Relaxed structures from a DFT study of the reaction Se-Se + HF → Se-F + H-Se of one molecule with one Se-Se bond in amorphous GeSe2

They can include metastable forms, forms that only their symmetry keeps from distorting, and reference structures, such as a clean host or a free molecule. Many lattices were held, and may come from another functional. Learned potentials proposed many of the starting structures, and made any amorphous part.

A cell of the film with the gas or its products, at a minimum along the reaction's path (1 F, 34 Ge, 1 H and 68 Se atoms), relaxed in r2SCAN+rVV10:
104
Lattice="14.4688 0.1733 -0.3084 0.1747 14.6776 0.3222 -0.3135 0.3205 15.156" pbc="T T T"
Ge 10.212 3.664 0.036
Ge 1.531 3.18 0.4
Se 4.158 7.546 0.588
Se 11.575 8.998 0.601
Ge 2.462 9.191 0.609
Se 6.356 12.456 0.578
Se 0.828 5.454 0.669
Se 12.227 4.712 0.774
Ge 14.372 0.853 0.858
Ge 4.829 14.346 0.993
Ge 6.888 2.834 1.18
Se 8.212 9.889 1.557
Se 0.276 12.966 1.578
Se 10.331 13.029 1.559
Se 12.243 1.431 1.795
Se 6.086 5.043 1.854
Se 9.14 2.795 1.962
Se 5.716 1.135 2.283
Se 1.564 1.872 2.39
Ge 10.162 8.663 2.493
Se 1.4 9.522 2.703
Se 9.423 6.448 2.78
Ge 5.661 11.935 2.767
Ge 11.614 5.487 2.929
Se 3.746 13.272 2.917
Se 5.298 9.581 3.084
Ge 9.14 11.639 3.059
Se 13.292 7.138 3.183
Ge 11.601 14.19 3.206
Ge 6.085 4.565 4.153
Ge 3.218 9.616 4.201
Se 7.381 12.541 4.336
Se 10.407 10.074 4.374
Se 9.904 0.245 4.551
Se 13.138 13.009 4.564
Se 11.613 3.945 4.703
Se 7.403 2.763 4.903
Se 3.991 4.048 5.119
Se 7.121 6.643 5.347
Ge 13.268 7.542 5.543
Se 3.357 7.67 5.53
Se 2.638 11.538 5.457
Se 14.299 9.688 5.554
H 5.837 6.965 6.042
Ge 5.363 2.352 6.113
Se 4.804 14.794 6.24
Ge 10.352 5.277 6.324
Ge 11.676 13.843 6.274
Se 11.108 7.563 6.436
Ge 1.528 8.252 6.952
Se 10.589 11.875 7.13
Se 0.339 6.228 7.3
Se 12.548 0.648 7.392
Se 8.019 5.823 7.39
Ge 3.183 11.319 7.75
Se 2.131 2.247 7.926
Se 5.555 11.556 7.865
Ge 10.428 1.843 7.969
Se 11.683 4.133 8.136
Ge 3.501 14.865 8.249
Se 5.976 2.85 8.313
Se 1.813 13.197 8.292
F 6.534 6.533 8.358
Se 2.311 9.405 8.883
Se 3.543 5.787 9.04
Se 12.784 9.284 8.98
Ge 3.824 3.437 9.11
Ge 9.839 12.326 9.332
Se 8.157 13.995 9.67
Ge 6.06 12.822 9.819
Se 8.894 10.222 9.867
Se 10.905 1.264 10.338
Se 9.803 6.907 10.258
Ge 11.14 4.956 10.401
Se 4.564 14.564 10.361
Se 11.755 12.911 10.616
Ge 11.937 7.87 10.687
Ge 12.869 10.838 10.76
Se 7.796 3.656 10.861
Se 13.175 5.909 11.175
Ge 3.69 5.484 11.406
Se 3.684 3.109 11.451
Ge 10.018 3.058 11.508
Se 0.614 11.414 11.499
Se 5.8 11.611 11.842
Ge 8.01 10.832 11.987
Se 2.019 6.846 12.358
Se 11.905 9.458 12.45
Se 5.568 6.358 12.626
Ge 7.165 4.635 12.921
Se 7.977 8.864 13.31
Se 9.372 12.197 13.438
Se 10.468 2.245 13.683
Ge 0.555 11.252 13.847
Se 3.22 0.68 14.048
Se 6.478 2.672 14.032
Se 8.901 5.793 14.053
Se -0.262 2.158 14.259
Se 13.337 12.916 14.42
Se 0.18 8.976 14.537
Se 3.347 3.962 14.625
Ge 2.521 6.206 14.629
Ge 9.338 10.214 14.689
Se 2.735 11.563 14.694

A cell of the film after the reaction (1 F, 34 Ge, 1 H and 68 Se atoms), relaxed in r2SCAN+rVV10:
104
Lattice="14.4688 0.1733 -0.3084 0.1747 14.6776 0.3222 -0.3135 0.3205 15.156" pbc="T T T"
Ge 10.217 3.651 0.053
Ge 1.496 3.183 0.33
Se 0.746 5.455 0.493
Se 4.109 7.543 0.531
Se 11.583 9.043 0.583
Ge 2.416 9.187 0.598
Se 6.355 12.506 0.58
Ge 14.339 0.859 0.837
Se 12.225 4.692 0.824
Ge 4.822 14.389 1.002
Ge 6.864 2.882 1.231
Se 8.204 9.903 1.546
Se 0.219 12.966 1.562
Se 10.292 13.039 1.572
Se 12.231 1.439 1.826
Se 6.04 5.081 1.912
Se 9.124 2.845 1.993
Se 5.694 1.17 2.314
Se 1.528 1.91 2.343
Ge 10.171 8.698 2.468
Se 9.434 6.467 2.7
Se 1.363 9.491 2.701
Ge 5.629 11.955 2.749
Se 3.722 13.303 2.904
Ge 11.617 5.463 2.983
Se 5.242 9.602 2.989
Ge 9.107 11.645 3.074
Se 13.308 7.1 3.196
Ge 11.577 14.19 3.215
Ge 6.078 4.599 4.218
Ge 3.2 9.621 4.181
Se 10.38 10.066 4.381
Se 7.336 12.514 4.354
H 8.155 6.71 4.476
Se 9.881 0.247 4.561
Se 13.099 12.987 4.571
Se 11.551 3.917 4.742
Se 7.452 2.807 4.906
Se 4.014 4.025 5.205
Se 6.912 6.724 5.37
Se 2.633 11.554 5.43
Se 14.306 9.674 5.548
Ge 13.294 7.519 5.555
Se 3.429 7.733 5.568
Ge 5.431 2.324 6.12
Ge 11.639 13.824 6.281
Se 4.879 14.764 6.255
Ge 10.312 5.233 6.421
Se 11.125 7.522 6.418
Ge 1.555 8.257 6.938
Se 10.53 11.86 7.119
Se 0.389 6.22 7.294
Se 12.527 0.61 7.407
Se 8.021 6.29 7.452
Ge 3.175 11.328 7.727
Se 2.235 2.282 7.916
Se 5.549 11.532 7.863
Ge 10.428 1.829 7.995
Se 11.74 4.084 8.174
Ge 3.547 14.867 8.246
Se 6.101 2.799 8.309
F 6.752 7.342 8.334
Se 1.831 13.227 8.267
Se 12.727 9.257 8.934
Se 2.288 9.432 8.877
Se 3.795 5.806 8.989
Ge 3.96 3.44 9.097
Ge 9.803 12.282 9.335
Se 8.137 13.954 9.714
Se 8.836 10.182 9.848
Ge 6.038 12.786 9.828
Se 9.733 6.809 10.197
Se 10.869 1.214 10.366
Ge 11.132 4.891 10.407
Se 4.572 14.552 10.371
Ge 11.858 7.846 10.627
Se 11.734 12.87 10.594
Ge 12.834 10.795 10.732
Se 7.78 3.606 10.915
Se 13.113 5.924 11.204
Se 3.745 3.142 11.435
Ge 3.778 5.517 11.362
Ge 10.007 3.011 11.544
Se 0.579 11.372 11.475
Se 5.755 11.552 11.836
Ge 7.97 10.794 11.978
Se 2.059 6.86 12.251
Se 11.84 9.417 12.403
Se 5.608 6.382 12.654
Ge 7.186 4.643 12.953
Se 7.982 8.844 13.328
Se 9.327 12.201 13.4
Se 10.458 2.208 13.724
Ge 0.519 11.247 13.827
Se 14.181 2.297 13.907
Se 3.227 0.713 14.044
Se 8.962 5.786 14.034
Se 6.469 2.707 14.088
Se 13.307 12.928 14.388
Ge 2.485 6.216 14.539
Se 0.141 8.973 14.514
Se 3.327 3.976 14.591
Ge 9.329 10.237 14.677
Se 2.692 11.564 14.69

A cell of the film after the gas was taken out (34 Ge and 68 Se atoms), relaxed in r2SCAN+rVV10:
102
Lattice="14.4688 0.1733 -0.3084 0.1747 14.6776 0.3222 -0.3135 0.3205 15.156" pbc="T T T"
Ge 10.188 3.654 0.014
Ge 1.517 3.187 0.334
Se 0.788 5.46 0.529
Se 4.147 7.517 0.538
Se 6.343 12.441 0.517
Se 11.574 9.013 0.561
Ge 2.456 9.165 0.58
Ge 14.372 0.865 0.831
Se 12.205 4.698 0.774
Ge 4.804 14.34 0.903
Ge 6.841 2.857 1.18
Se 8.203 9.906 1.52
Se 10.321 13.051 1.526
Se 0.285 12.979 1.57
Se 12.24 1.435 1.769
Se 9.114 2.782 1.931
Se 6.09 5.043 1.88
Se 5.662 1.11 2.211
Se 1.554 1.912 2.346
Ge 10.154 8.689 2.45
Se 1.391 9.484 2.677
Ge 5.636 11.935 2.704
Se 9.401 6.497 2.796
Se 3.72 13.266 2.841
Ge 11.567 5.523 2.896
Se 5.281 9.588 3.034
Ge 9.117 11.666 3.018
Se 13.295 7.121 3.163
Ge 11.608 14.188 3.175
Ge 6.14 4.563 4.212
Ge 3.213 9.615 4.175
Se 10.426 10.122 4.312
Se 7.352 12.557 4.283
Se 9.924 0.24 4.533
Se 13.164 13.018 4.524
Se 11.545 3.938 4.673
Se 7.311 2.565 4.758
Se 3.951 3.963 4.991
Se 2.612 11.543 5.422
Ge 13.282 7.56 5.51
Se 14.297 9.701 5.524
Se 7.036 6.373 5.6
Se 3.431 7.721 5.562
Ge 5.277 2.261 5.968
Ge 11.7 13.831 6.241
Se 4.664 14.718 6.173
Ge 10.604 5.292 6.403
Se 11.09 7.592 6.404
Ge 1.548 8.258 6.909
Se 8.311 5.151 7.092
Se 10.618 11.864 7.101
Se 0.337 6.237 7.261
Se 12.571 0.629 7.374
Ge 3.152 11.321 7.72
Se 2.108 2.26 7.92
Se 5.531 11.52 7.851
Ge 10.461 1.827 7.956
Se 5.978 2.775 8.164
Se 11.776 4.115 8.188
Ge 3.437 14.856 8.214
Se 1.764 13.174 8.299
Se 2.268 9.417 8.861
Ge 3.877 3.426 9.026
Se 3.739 5.801 8.951
Se 12.837 9.279 8.986
Ge 9.84 12.345 9.288
Se 8.149 14.01 9.584
Se 8.901 10.245 9.842
Ge 6.049 12.835 9.767
Se 9.825 6.952 10.168
Se 10.969 1.296 10.324
Se 4.547 14.57 10.306
Ge 11.117 4.993 10.441
Se 11.75 12.933 10.581
Ge 11.941 7.897 10.694
Ge 12.874 10.867 10.739
Se 7.763 3.556 10.845
Se 13.141 5.926 11.246
Ge 3.749 5.493 11.329
Se 3.725 3.12 11.374
Ge 10 3.052 11.493
Se 0.606 11.459 11.498
Se 5.815 11.658 11.815
Ge 8.016 10.86 11.963
Se 2.059 6.852 12.255
Se 11.889 9.506 12.431
Se 5.601 6.352 12.587
Ge 7.161 4.597 12.89
Se 7.984 8.884 13.275
Se 9.378 12.223 13.415
Se 10.482 2.246 13.662
Ge 0.546 11.252 13.843
Se 14.194 2.316 13.908
Se 3.178 0.635 13.954
Se 6.471 2.665 14.031
Se 8.911 5.772 13.986
Se 13.324 12.905 14.433
Ge 2.513 6.204 14.539
Se 0.176 8.966 14.496
Se 3.334 3.961 14.559
Ge 9.337 10.237 14.66
Se 2.727 11.55 14.686
